Relaxed structures from a DFT study of C on Hf's site in HfZrO4 (P21)

They can include metastable forms and reference structures, such as a clean host or a free molecule. Learned potentials proposed many of the starting structures, and made any amorphous part.

A periodic cell (CHf15O64Zr16, charge -4), relaxed in r2SCAN:
96
Lattice="-0.0046 0 10.5321 10.0993 0 5.2652 -0.0023 10.1551 5.266" pbc="T T T"
O 2.115 0.907 2.124
Zr 1.143 2.563 2.435
O 2.889 3.269 3.329
O 5.185 1.261 3.77
O 0.186 1.325 3.922
O 0.192 6.366 3.889
O 0.168 3.868 4.085
O 2.882 0.693 4.619
O 7.836 0.77 4.563
O 2.935 5.639 4.588
Hf 3.846 2.513 5.051
Hf 1.172 0.047 5.423
Hf 6.166 -0.001 5.402
Hf 1.196 5.141 5.466
O 2.163 3.209 5.936
O 2.039 7.64 5.875
O 7.225 3.266 5.964
O 4.881 1.31 6.406
O 4.812 6.333 6.484
O 9.659 1.444 6.651
O 4.852 3.804 6.683
O 7.12 0.633 7.219
O 7.189 5.775 7.193
O 2.115 0.639 7.271
O 2.035 5.529 7.327
Zr 6.215 2.489 7.706
Zr 1.162 2.575 7.743
Zr 1.109 7.638 7.653
Zr 6.251 7.616 7.76
Zr 3.754 10.137 7.888
Zr 8.973 0.051 7.99
Zr 3.849 5.069 8.063
Zr 8.912 5.108 8.082
O 2.869 8.288 8.504
O 2.917 3.172 8.636
O 7.921 3.27 8.597
O 7.89 8.373 8.634
O 0.014 1.436 9.007
O 5.138 1.262 9.145
O 0.176 6.401 9.147
O 5.221 6.352 9.128
O 5.243 3.835 9.343
O 0.199 3.881 9.332
O 5.203 8.88 9.318
O 0.205 8.959 9.284
O 7.888 0.765 9.795
O 7.883 5.864 9.82
O 2.864 5.817 9.85
O 2.717 0.79 10.013
Hf 3.851 7.646 10.34
Hf 8.935 2.567 10.36
Hf 3.894 2.656 10.418
Hf 9.014 7.731 10.354
Hf 1.147 5.147 10.716
Hf 6.242 5.116 10.701
O 7.232 3.295 11.208
O 2.209 3.389 11.23
O 2.144 8.336 11.177
O 7.216 8.346 11.2
O 4.869 1.286 11.662
O 9.911 1.305 11.707
O 4.843 6.378 11.709
O 9.814 6.327 11.752
O 4.864 3.822 11.939
O 9.881 3.816 11.934
O 9.824 8.846 11.94
O 4.803 8.916 11.912
O 7.225 0.734 12.421
O 2.111 5.794 12.476
O 7.169 5.759 12.469
Zr 6.24 2.534 13.011
Zr 1.111 7.69 12.997
Zr 6.239 7.653 12.965
Zr 8.967 0.039 13.35
Zr 3.826 5.101 13.342
Zr 8.905 5.105 13.345
Zr 3.793 10.03 13.488
O 2.957 8.118 13.774
O 7.973 8.269 13.847
O 7.901 3.3 13.872
O 5.231 6.351 14.405
O 0.153 8.882 14.431
O 5.418 8.857 14.508
O 5.25 3.801 14.597
O 7.897 5.814 15.123
Hf 8.953 2.521 15.636
Hf 3.85 7.641 15.621
Hf 8.934 7.677 15.588
C 3.161 9.911 15.879
Hf 6.256 10.145 15.947
Hf 6.198 5.073 15.967
O 7.283 8.353 16.496
O 9.871 6.429 17.027
O 9.875 8.947 17.114
O 9.897 3.921 17.16
O 4.987 8.847 17.198

A periodic cell (CHf15O64Zr16, charge -3, atomic moments summing to 0.7 μB), relaxed in r2SCAN:
96
Lattice="-0.0046 0 10.5321 10.0993 0 5.2652 -0.0023 10.1551 5.266" pbc="T T T"
Zr 1.236 2.429 2.17
O 2.902 3.109 3.269
O 0.254 1.338 3.838
O 5.254 1.251 3.864
O 0.2 6.405 3.89
O 0.14 3.927 4.128
O 2.859 0.685 4.506
O 2.942 5.566 4.525
O 7.853 0.771 4.573
Hf 3.85 2.526 5.056
Hf 1.147 0.062 5.401
Hf 1.195 5.162 5.468
O 2.17 3.197 5.922
O 2.073 7.547 5.862
O 7.233 3.252 5.971
O 4.8 1.24 6.441
O 4.832 6.262 6.449
O 9.632 1.409 6.625
O 4.855 3.754 6.695
O 2.086 10.125 7.039
O 7.093 0.643 7.228
O 7.199 5.759 7.188
O 2.129 0.681 7.264
O 2.046 5.479 7.344
Zr 1.144 7.71 7.614
Zr 6.222 2.505 7.747
Zr 1.172 2.614 7.741
Zr 6.237 7.569 7.728
Zr 8.955 0.054 8.009
Zr 3.843 5.023 8.092
Zr 8.955 5.104 8.1
Zr 3.926 10.071 8.085
O 7.922 3.276 8.59
O 2.894 8.242 8.596
O 7.843 8.367 8.626
O 2.917 3.137 8.682
O 0.012 1.471 8.985
O 5.112 1.253 9.139
O 5.221 6.333 9.117
O 0.169 6.464 9.134
O 5.194 8.881 9.33
O 0.167 8.983 9.306
O 5.252 3.803 9.37
O 0.214 3.92 9.356
O 7.873 0.784 9.796
O 2.848 5.846 9.837
O 7.894 5.86 9.811
O 2.766 0.711 10.203
Hf 8.975 2.589 10.337
Hf 3.823 7.594 10.362
Hf 8.976 7.719 10.358
Hf 3.883 2.572 10.468
Hf 6.265 5.089 10.699
Hf 1.136 5.226 10.721
Hf 6.216 10.148 10.704
O 7.288 3.291 11.228
O 7.179 8.332 11.207
O 2.166 8.401 11.22
O 2.355 3.652 11.286
C 2.215 0.969 11.375
O 4.912 1.229 11.74
O 9.923 1.316 11.676
O 4.842 6.315 11.696
O 9.835 6.341 11.755
O 4.81 8.872 11.948
O 4.943 3.764 11.958
O 9.896 3.831 11.953
O 9.745 8.819 11.961
O 7.225 0.698 12.434
O 7.196 5.788 12.463
O 2.132 5.943 12.484
Zr 6.285 2.519 13.019
Zr 6.222 7.613 12.995
Zr 1.112 7.758 13.037
Zr 3.771 4.997 13.239
Zr 8.939 5.134 13.335
Zr 3.845 10.105 13.315
Zr 8.963 0.046 13.357
O 7.908 3.333 13.898
O 2.888 8.323 13.9
O 7.881 8.334 13.9
O 5.194 6.314 14.344
O 0.098 8.91 14.463
O 5.229 3.779 14.601
O 5.238 8.875 14.585
O 7.885 5.845 15.112
Hf 8.952 2.536 15.613
Hf 3.859 7.486 15.58
Hf 8.911 7.688 15.597
Hf 6.237 10.138 15.946
Hf 6.227 5.024 15.955
O 7.215 8.349 16.497
O 9.846 6.44 17.04
O 9.86 8.963 17.119
O 9.986 3.886 17.17
O 4.816 8.808 17.17

A periodic cell (CHf15O64Zr16, charge +3, atomic moments summing to 0.9 μB), relaxed in r2SCAN:
96
Lattice="-0.0046 0 10.5321 10.0993 0 5.2652 -0.0023 10.1551 5.266" pbc="T T T"
O 2.131 0.713 2.294
Zr 1.12 2.569 2.487
O 2.902 3.233 3.349
O 5.248 1.259 3.863
O 0.241 6.508 3.908
O 0.147 1.315 3.99
O 0.21 3.899 4.046
O 2.807 0.767 4.535
O 2.951 5.67 4.507
O 7.963 0.721 4.573
Hf 3.893 2.585 5.081
Hf 6.235 0.004 5.415
Hf 1.161 5.174 5.371
Hf 1.093 0.052 5.497
O 7.261 3.223 6.015
O 2.258 3.41 6.024
O 2.236 7.252 6.205
O 4.815 1.226 6.41
O 4.923 6.284 6.49
O 9.728 1.4 6.686
O 4.925 3.75 6.713
O 2.271 6.05 7.075
O 7.116 0.628 7.221
O 2.159 0.775 7.207
O 7.272 5.851 7.177
Zr 1.227 2.645 7.671
Zr 6.277 7.63 7.728
Zr 6.262 2.458 7.791
Zr 1.027 7.727 7.904
Zr 8.937 0.05 8.049
Zr 4.015 5.047 8.103
Zr 8.945 5.172 8.087
Zr 3.94 10.114 8.062
O 7.921 3.346 8.624
O 2.862 8.343 8.617
O 8.054 8.333 8.636
O 2.882 3.296 8.663
O 4.922 1.245 9.121
O 5.298 6.332 9.127
O 0.328 1.182 9.163
O 0.188 6.326 9.159
O 0.204 3.753 9.31
O 5.275 8.861 9.296
O 5.276 3.809 9.358
O 0.126 8.929 9.435
C 1.078 0.159 9.591
O 7.739 0.886 9.774
O 2.853 5.809 9.754
O 7.972 5.864 9.884
O 2.255 0.344 9.973
Hf 3.881 7.589 10.325
Hf 3.893 2.645 10.423
Hf 8.905 2.606 10.354
Hf 8.988 7.688 10.482
Hf 6.145 0.015 10.651
Hf 1.167 5.051 10.688
Hf 6.297 5.105 10.716
O 7.255 8.337 11.221
O 2.184 3.254 11.264
O 7.256 3.3 11.28
O 2.284 8.459 11.276
O 4.745 1.239 11.692
O 4.873 6.338 11.712
O 9.831 1.322 11.806
O 9.891 6.35 11.805
O 4.869 3.786 11.913
O 9.959 3.865 11.892
O 4.888 8.861 11.882
O 9.884 8.857 12.014
O 2.194 5.807 12.388
O 7.095 0.679 12.453
O 7.201 5.757 12.492
Zr 1.259 7.596 12.926
Zr 6.239 2.562 13.023
Zr 6.285 7.619 12.978
Zr 3.865 10.046 13.186
Zr 8.776 0.018 13.271
Zr 3.877 5.048 13.304
Zr 8.906 5.048 13.337
O 7.954 3.193 13.894
O 2.93 8.232 13.939
O 7.952 8.277 13.907
O 5.298 6.329 14.412
O 5.284 8.887 14.522
O 5.277 3.801 14.597
O 0.468 9.166 14.693
O 7.932 5.773 15.133
Hf 4.03 7.478 15.539
Hf 8.936 2.528 15.727
Hf 8.867 7.592 15.668
Hf 6.278 5.011 15.995
O 7.257 8.439 16.534
O 9.951 6.393 17.005
O 4.795 8.824 17.126
O 9.914 3.898 17.184
O 9.962 8.926 17.28

A periodic cell (CHf15O64Zr16, charge +4), relaxed in HSE06:
96
Lattice="-0.0046 0 10.5321 10.0993 0 5.2652 -0.0023 10.1551 5.266" pbc="T T T"
O 2.228 0.545 1.747
Zr 1.204 2.53 2.489
O 2.844 3.255 3.316
O 0.143 1.27 3.763
O 5.206 1.289 3.899
O 0.122 6.464 3.857
O 0.223 3.856 3.99
O 2.78 0.78 4.469
Hf 3.818 2.543 5.12
Hf 1.158 5.158 5.395
Hf 6.211 0.05 5.47
O 7.226 3.247 5.986
O 2.169 3.363 5.967
O 2.341 8.752 5.98
O 0.057 9.772 6.074
O 9.697 0.965 6.401
O 4.905 6.309 6.428
O 4.798 1.253 6.473
O 4.862 3.776 6.684
O 2.307 5.879 7.042
O 7.263 5.806 7.128
O 7.126 0.708 7.245
O 2.177 0.763 7.224
Zr 6.208 2.509 7.739
Zr 1.117 2.558 7.697
Zr 6.274 7.568 7.712
Zr 3.902 5.015 8.025
Zr 8.924 5.021 7.986
Zr 1.395 7.352 8.061
Zr 8.772 0.017 8.207
Zr 4.012 10.128 8.178
O 7.923 3.218 8.578
O 2.954 8.408 8.649
O 2.822 3.269 8.668
O 7.954 8.259 8.662
O 5.047 1.229 9.142
O 5.201 6.306 9.106
O 0.125 6.29 9.176
O 0.152 3.816 9.261
O 5.214 3.779 9.318
O 0.169 8.863 9.339
O 5.288 8.883 9.351
O 2.661 5.997 9.617
O 7.864 5.646 9.712
O 7.838 0.783 9.819
O 2.746 0.502 10.133
O 9.71 9.216 10.162
Hf 8.928 2.596 10.335
Hf 3.889 2.552 10.396
Hf 3.92 7.598 10.372
Hf 8.649 7.355 10.458
Hf 1.168 4.969 10.656
Hf 6.194 5.005 10.688
Hf 1.171 10.136 10.721
O 2.238 8.367 11.235
O 2.19 3.222 11.251
O 7.234 3.272 11.27
O 7.251 8.476 11.328
O 9.925 1.296 11.62
O 4.887 6.305 11.731
O 4.827 1.248 11.784
O 10.066 6.657 11.813
O 4.862 3.774 11.928
O 9.875 3.938 11.878
O 4.84 8.854 11.962
O 7.396 6.003 12.223
O 2.225 5.749 12.33
O 7.21 0.735 12.445
Zr 1.288 7.47 12.927
Zr 6.23 2.513 13.023
Zr 6.233 7.635 13.003
Zr 3.884 5.047 13.321
Zr 8.875 5.113 13.332
Zr 3.821 10.083 13.273
O 7.83 3.417 13.901
O 2.828 8.323 13.9
O 7.94 8.341 13.901
O 10.062 1.366 14.178
O 5.223 6.33 14.344
O 5.166 3.805 14.587
O 5.244 8.852 14.589
O 7.734 0.864 15.002
O 2.803 5.879 14.984
O 7.838 5.885 15.025
Hf 8.883 2.502 15.509
Hf 3.951 7.551 15.576
Hf 8.901 7.582 15.68
Hf 6.248 5.007 15.949
Hf 6.178 10.138 16
C 2.384 10.032 16.437
O 7.29 8.411 16.552
O 9.931 6.237 16.973
O 9.904 3.625 17.171
O 4.901 8.852 17.225
O 10.006 8.849 17.381
Zr 8.838 10.139 18.632

A periodic cell (CHf15O64Zr16, charge +3, net moment 1 μB), relaxed in HSE06:
96
Lattice="-0.0046 0 10.5321 10.0993 0 5.2652 -0.0023 10.1551 5.266" pbc="T T T"
O 2.171 0.488 1.728
Zr 1.071 2.576 2.432
O 2.84 3.228 3.323
O 0.125 6.549 3.823
O 0.226 1.317 3.915
O 5.253 1.282 3.889
O 0.196 3.906 4.001
O 2.842 0.722 4.485
O 7.852 0.729 4.539
Hf 3.829 2.54 5.094
Hf 1.198 5.089 5.421
Hf 1.167 0.009 5.457
Hf 6.206 0.03 5.456
O 2.294 8.738 5.915
O 7.245 3.232 5.971
O 2.2 3.348 5.997
O 4.94 6.324 6.415
O 4.804 1.264 6.469
O 9.715 1.37 6.696
O 4.892 3.791 6.68
O 7.287 5.847 7.106
O 2.29 5.964 7.098
O 2.175 0.741 7.21
O 7.116 0.669 7.23
Zr 1.109 2.519 7.741
Zr 6.233 2.513 7.733
Zr 6.291 7.604 7.69
Zr 1.24 7.558 7.837
Zr 3.891 5.044 8.026
Zr 8.952 5.11 7.978
Zr 8.87 0.15 8.156
Zr 4 10.127 8.165
O 2.833 3.227 8.642
O 7.94 3.257 8.564
O 2.912 8.321 8.573
O 8.015 8.311 8.649
O -0.002 1.279 8.953
O 5.054 1.24 9.145
O 0.211 6.332 9.08
O 5.251 6.33 9.068
O 0.157 3.787 9.294
O 5.223 3.79 9.311
O 0.173 8.915 9.31
O 5.257 8.888 9.3
O 7.871 5.679 9.731
O 7.833 0.839 9.806
O 2.864 5.796 9.762
O 2.748 0.506 10.123
Hf 8.917 2.619 10.348
Hf 3.908 7.564 10.336
Hf 3.866 2.586 10.388
Hf 8.674 7.36 10.438
Hf 1.18 5.02 10.631
O 10.027 9.214 10.587
Hf 6.169 0.025 10.694
Hf 6.177 5.04 10.683
O 2.154 3.209 11.241
O 2.23 8.34 11.174
O 7.129 8.361 11.206
O 7.219 3.301 11.262
O 9.87 1.278 11.673
O 4.87 6.321 11.727
O 10.012 6.385 11.73
O 4.788 1.261 11.776
O 9.755 8.868 11.822
O 4.841 3.799 11.913
O 9.898 3.836 11.907
O 4.823 8.867 11.94
O 7.359 5.945 12.282
O 7.158 0.775 12.431
O 2.182 5.732 12.38
Zr 1.295 7.501 12.874
Zr 6.215 2.569 13.016
Zr 6.252 7.638 12.985
Zr 8.801 0.045 13.251
Zr 3.849 5.036 13.324
Zr 8.899 5.062 13.319
Zr 3.847 10.09 13.253
O 7.948 8.383 13.836
O 7.842 3.36 13.896
O 2.844 8.323 13.877
O 5.225 6.332 14.337
O 5.176 3.812 14.578
O 5.251 8.866 14.571
O 2.82 5.868 15.022
O 7.879 5.891 15.011
Hf 8.951 2.416 15.629
Hf 3.974 7.544 15.559
Hf 8.901 7.618 15.594
Hf 6.276 5.001 15.937
C 2.366 10.029 16.409
O 7.327 8.467 16.535
O 9.948 6.355 16.911
O 9.931 3.86 17.168
O 4.895 8.861 17.187
O 10.034 8.909 17.367

A periodic cell (CHf15O64Zr16, charge +2), relaxed in HSE06:
96
Lattice="-0.0046 0 10.5321 10.0993 0 5.2652 -0.0023 10.1551 5.266" pbc="T T T"
O 2.168 0.522 1.714
Zr 1.062 2.578 2.417
O 2.832 3.23 3.317
O 0.143 6.492 3.82
O 0.219 1.295 3.881
O 5.229 1.276 3.872
O 0.185 3.875 4.003
O 2.829 0.723 4.49
O 7.807 0.782 4.526
Hf 3.823 2.535 5.084
Hf 1.18 5.085 5.41
Hf 6.197 0.031 5.457
O 2.37 8.764 5.936
O 7.237 3.242 5.978
O 2.2 3.352 5.992
O 4.933 6.319 6.413
O 4.803 1.265 6.46
O 9.709 1.386 6.669
O 4.881 3.791 6.679
O 7.281 5.847 7.107
O 2.277 5.988 7.073
O 2.177 0.744 7.213
O 7.117 0.677 7.225
Zr 1.109 2.521 7.736
Zr 6.225 2.517 7.736
Zr 6.298 7.6 7.707
Zr 1.183 7.607 7.781
Zr 3.867 5.055 8.015
Zr 8.938 5.124 8.012
Zr 8.894 0.106 8.082
Zr 3.981 10.112 8.157
O 2.831 3.231 8.634
O 7.92 3.277 8.574
O 2.878 8.335 8.58
O 7.999 8.331 8.649
O 5.054 1.246 9.136
O 0.202 6.35 9.066
O 5.232 6.332 9.055
O 0.157 3.806 9.292
O 5.217 3.799 9.311
O 0.151 8.909 9.334
O 5.241 8.885 9.313
O 7.868 5.733 9.74
O 7.838 0.818 9.784
O 2.857 5.788 9.759
O 2.74 0.528 10.105
Hf 8.909 2.583 10.337
Hf 3.883 7.563 10.329
Hf 3.871 2.596 10.386
Hf 8.743 7.471 10.469
O 10.044 9.057 10.499
Hf 1.164 5.041 10.631
Hf 6.192 0.02 10.691
Hf 6.203 5.053 10.671
Hf 1.156 10.152 10.724
O 2.155 3.229 11.235
O 7.218 3.289 11.247
O 2.219 8.336 11.188
O 7.132 8.37 11.229
O 9.879 1.268 11.666
O 4.862 6.322 11.71
O 9.974 6.334 11.734
O 4.795 1.254 11.76
O 4.845 3.793 11.917
O 9.895 3.814 11.908
O 9.858 8.849 11.918
O 4.812 8.869 11.945
O 7.302 5.9 12.333
O 7.182 0.773 12.426
O 2.187 5.745 12.374
Zr 1.284 7.506 12.906
Zr 6.221 2.56 13.013
Zr 6.237 7.629 12.986
Zr 8.815 0.045 13.302
Zr 3.85 5.033 13.312
Zr 8.9 5.067 13.307
Zr 3.842 10.093 13.259
O 7.924 8.354 13.843
O 7.838 3.361 13.889
O 2.849 8.324 13.884
O 10.093 1.312 14.223
O 5.217 6.327 14.338
O 5.173 3.807 14.579
O 5.243 8.865 14.584
O 2.815 5.863 15.014
O 7.886 5.869 15.026
Hf 8.941 2.438 15.62
Hf 3.968 7.539 15.569
Hf 8.89 7.607 15.59
Hf 6.27 5.001 15.938
C 2.373 10.05 16.399
O 7.324 8.455 16.534
O 9.944 6.37 16.919
O 9.924 3.874 17.17
O 4.92 8.856 17.21
O 10.045 8.919 17.414

A periodic cell (CHf15O64Zr16), relaxed in HSE06:
96
Lattice="-0.0046 0 10.5321 10.0993 0 5.2652 -0.0023 10.1551 5.266" pbc="T T T"
O 2.179 0.502 1.709
Zr 1.062 2.589 2.433
O 2.842 3.226 3.323
O 0.228 1.264 3.857
O 5.27 1.266 3.882
O 0.198 6.333 3.873
O 0.167 3.803 4.038
O 2.848 0.743 4.487
O 2.847 5.833 4.54
O 7.901 0.723 4.582
Hf 3.851 2.546 5.089
Hf 1.157 0.014 5.422
Hf 1.161 5.081 5.432
O 2.289 8.75 5.883
O 7.222 3.223 5.985
O 2.209 3.325 5.992
O 4.89 6.305 6.42
O 4.82 1.247 6.457
O 9.75 1.4 6.651
O 4.867 3.781 6.7
O 2.219 5.947 7.114
O 2.17 0.71 7.24
O 7.133 0.666 7.235
O 7.226 5.796 7.174
Zr 6.212 2.504 7.744
Zr 1.134 2.551 7.749
Zr 6.248 7.589 7.721
Zr 1.09 7.661 7.762
Zr 8.955 0.018 7.998
Zr 3.837 5.069 8.028
Zr 8.9 5.116 8.089
Zr 3.984 10.11 8.174
O 2.855 3.228 8.65
O 7.891 3.288 8.61
O 2.846 8.354 8.591
O 7.851 8.36 8.626
O 0.02 1.4 8.98
O 5.052 1.26 9.139
O 5.19 6.337 9.07
O 0.169 6.391 9.117
O 5.226 3.815 9.336
O 0.177 3.861 9.327
O 0.171 8.916 9.313
O 5.203 8.877 9.341
O 7.865 0.776 9.793
O 2.833 5.794 9.796
O 7.9 5.852 9.817
O 2.744 0.529 10.098
Hf 8.901 2.529 10.348
Hf 3.89 2.62 10.413
Hf 3.827 7.574 10.355
Hf 8.991 7.7 10.352
Hf 6.226 0.009 10.716
Hf 1.141 5.109 10.715
Hf 6.244 5.094 10.681
Hf 6.243 10.15 10.724
O 7.229 3.281 11.239
O 2.19 8.378 11.241
O 7.233 8.35 11.234
O 2.162 3.266 11.258
O 9.935 1.292 11.683
O 4.856 6.334 11.7
O 9.931 6.349 11.731
O 4.805 1.26 11.768
O 4.853 3.804 11.933
O 9.902 3.825 11.94
O 4.855 8.866 11.939
O 9.849 8.809 11.995
O 7.207 0.745 12.444
O 2.163 5.796 12.44
O 7.214 5.791 12.448
Zr 6.246 2.546 13.001
Zr 6.267 7.614 12.972
Zr 1.129 7.674 13.019
Zr 3.819 5.063 13.311
Zr 8.902 5.086 13.34
Zr 3.859 10.071 13.261
O 2.915 8.278 13.849
O 7.867 3.321 13.9
O 7.904 8.32 13.889
O 5.217 6.343 14.349
O 0.128 8.839 14.438
O 5.188 3.807 14.593
O 5.249 8.883 14.58
O 7.905 5.824 15.098
Hf 8.961 2.475 15.633
Hf 3.967 7.551 15.556
Hf 8.898 7.651 15.626
Hf 6.26 5.01 15.958
C 2.355 10.038 16.379
O 7.219 8.374 16.503
O 9.896 6.401 17.021
O 9.891 8.927 17.139
O 9.912 3.893 17.207
O 4.859 8.861 17.214
Zr 8.953 10.151 18.618

A periodic cell (CHf15O64Zr16, charge -1, net moment 1 μB), relaxed in HSE06:
96
Lattice="-0.0046 0 10.5321 10.0993 0 5.2652 -0.0023 10.1551 5.266" pbc="T T T"
O 2.091 0.579 1.825
Zr 1.074 2.551 2.411
O 2.83 3.247 3.327
O 5.248 1.267 3.845
O 0.211 1.266 3.857
O 0.194 6.328 3.863
O 0.162 3.8 4.043
O 2.842 0.75 4.519
O 2.844 5.842 4.545
O 7.878 0.732 4.568
Hf 3.847 2.527 5.071
Hf 1.17 0.016 5.414
Hf 1.165 5.072 5.423
O 7.224 3.231 5.972
O 2.208 3.317 5.991
O 2.329 8.729 5.971
O 4.819 1.251 6.448
O 4.881 6.298 6.427
O 9.698 1.411 6.648
O 4.869 3.782 6.695
O 2.214 5.926 7.12
O 7.122 0.656 7.223
O 7.229 5.785 7.169
O 2.166 0.704 7.261
Zr 1.137 2.545 7.75
Zr 6.213 2.501 7.73
Zr 6.254 7.583 7.735
Zr 1.098 7.672 7.727
Zr 8.944 0.021 7.989
Zr 3.842 5.061 8.03
Zr 8.906 5.102 8.082
Zr 3.92 10.103 8.069
O 2.861 3.215 8.641
O 7.894 3.28 8.602
O 2.836 8.336 8.597
O 7.851 8.367 8.631
O 0.014 1.4 8.981
O 5.095 1.262 9.117
O 5.193 6.328 9.073
O 0.175 6.391 9.104
O 5.23 3.807 9.332
O 0.183 3.861 9.325
O 0.179 8.917 9.302
O 5.191 8.869 9.337
O 7.875 0.77 9.787
O 2.84 5.788 9.798
O 7.894 5.849 9.808
O 2.849 0.566 10.183
Hf 8.905 2.529 10.347
Hf 3.833 7.59 10.348
Hf 3.89 2.588 10.408
Hf 8.982 7.697 10.35
Hf 1.151 5.106 10.712
Hf 6.239 5.089 10.68
Hf 6.212 10.146 10.695
O 7.235 3.29 11.232
O 7.214 8.343 11.222
O 2.188 8.372 11.242
O 2.174 3.272 11.253
O 4.87 1.276 11.746
O 9.944 1.292 11.678
O 4.856 6.338 11.701
O 9.932 6.343 11.716
O 4.854 3.805 11.939
O 9.906 3.824 11.943
O 9.824 8.805 11.986
O 4.841 8.875 11.953
O 7.24 0.749 12.431
O 2.168 5.808 12.441
O 7.218 5.797 12.443
Zr 6.242 2.536 13.002
Zr 6.256 7.619 12.97
Zr 1.131 7.678 13.02
Zr 3.824 5.068 13.315
Zr 8.905 5.089 13.336
Zr 3.852 10.083 13.302
O 7.872 3.327 13.889
O 2.904 8.291 13.874
O 7.897 8.319 13.888
O 5.219 6.343 14.352
O 0.125 8.832 14.439
O 5.191 3.807 14.589
O 5.25 8.878 14.591
O 7.909 5.822 15.097
Hf 8.949 2.479 15.62
Hf 3.946 7.573 15.586
Hf 8.915 7.648 15.614
Hf 6.251 5.018 15.952
Hf 6.245 10.152 15.98
O 7.255 8.368 16.507
C 2.557 10.062 16.554
O 9.9 6.396 17.013
O 9.897 8.925 17.139
O 9.923 3.888 17.202
O 4.931 8.83 17.213
Zr 8.957 10.149 18.615

A periodic cell (CHf15O64Zr16, charge -2), relaxed in HSE06:
96
Lattice="-0.0046 0 10.5321 10.0993 0 5.2652 -0.0023 10.1551 5.266" pbc="T T T"
O 2.372 0.204 1.468
Zr 1.047 2.678 2.443
O 2.896 3.109 3.238
O 0.257 1.317 3.848
O 5.277 1.274 3.857
O 0.168 6.388 3.893
O 0.189 3.881 4.028
O 2.856 0.683 4.458
O 2.943 5.564 4.541
O 7.916 0.735 4.591
Hf 3.839 2.553 5.045
Hf 1.156 0.041 5.422
Hf 6.253 0 5.449
Hf 1.206 5.206 5.506
O 2.153 3.211 5.909
O 1.899 7.378 5.866
O 7.218 3.271 5.952
O 4.826 1.266 6.436
O 4.77 6.336 6.493
O 9.802 1.443 6.648
O 4.848 3.8 6.668
O 2.166 0.705 7.21
O 7.165 0.713 7.211
O 7.173 5.803 7.18
O 2.01 5.449 7.407
Zr 1.157 2.615 7.715
Zr 6.239 2.554 7.705
Zr 1.092 7.612 7.702
Zr 6.235 7.603 7.743
Zr 8.983 0.052 7.995
Zr 3.848 5.054 8.072
Zr 8.889 5.166 8.1
Zr 3.975 10.102 8.127
O 2.871 8.258 8.542
O 2.913 3.152 8.634
O 7.92 3.308 8.594
O 7.845 8.379 8.64
O 0.021 1.454 8.952
O 5.152 1.319 9.107
O 5.211 6.369 9.133
O 0.151 6.415 9.167
O 0.173 3.891 9.333
O 5.24 3.851 9.322
O 5.195 8.895 9.348
O 0.169 8.96 9.302
O 7.909 0.79 9.799
O 7.887 5.865 9.824
O 2.84 0.679 9.923
O 2.876 5.778 9.877
Hf 3.892 2.631 10.4
Hf 8.934 2.589 10.354
Hf 3.823 7.597 10.362
Hf 9.007 7.741 10.377
Hf 6.249 0.018 10.68
Hf 1.132 5.15 10.717
Hf 6.23 5.134 10.706
O 2.15 3.294 11.241
O 7.23 3.3 11.215
O 2.156 8.364 11.215
O 7.218 8.354 11.247
O 4.847 1.277 11.73
O 9.927 1.314 11.675
O 4.825 6.371 11.747
O 9.754 6.333 11.819
O 4.861 3.824 11.917
O 9.872 3.836 11.916
O 4.849 8.894 11.941
O 9.838 8.845 11.991
O 7.217 0.755 12.442
O 2.116 5.793 12.484
O 7.144 5.78 12.495
Zr 6.248 2.56 12.986
Zr 6.214 7.64 13.031
Zr 1.108 7.709 13.03
Zr 8.962 0.04 13.346
Zr 3.832 5.087 13.315
Zr 3.884 10.146 13.268
Zr 8.884 5.105 13.353
O 2.894 8.276 13.824
O 7.883 3.302 13.877
O 7.884 8.365 13.894
O 5.189 6.396 14.408
O 0.123 8.895 14.431
O 5.214 3.82 14.562
O 5.223 8.95 14.575
O 7.868 5.856 15.106
Hf 8.965 2.508 15.625
Hf 8.9 7.685 15.612
Hf 3.731 7.662 15.651
Hf 6.168 5.096 15.951
C 2.762 9.917 16.094
O 7.22 8.378 16.509
O 9.861 6.438 17.044
O 9.88 8.959 17.132
O 9.884 3.946 17.192
O 4.898 8.868 17.241
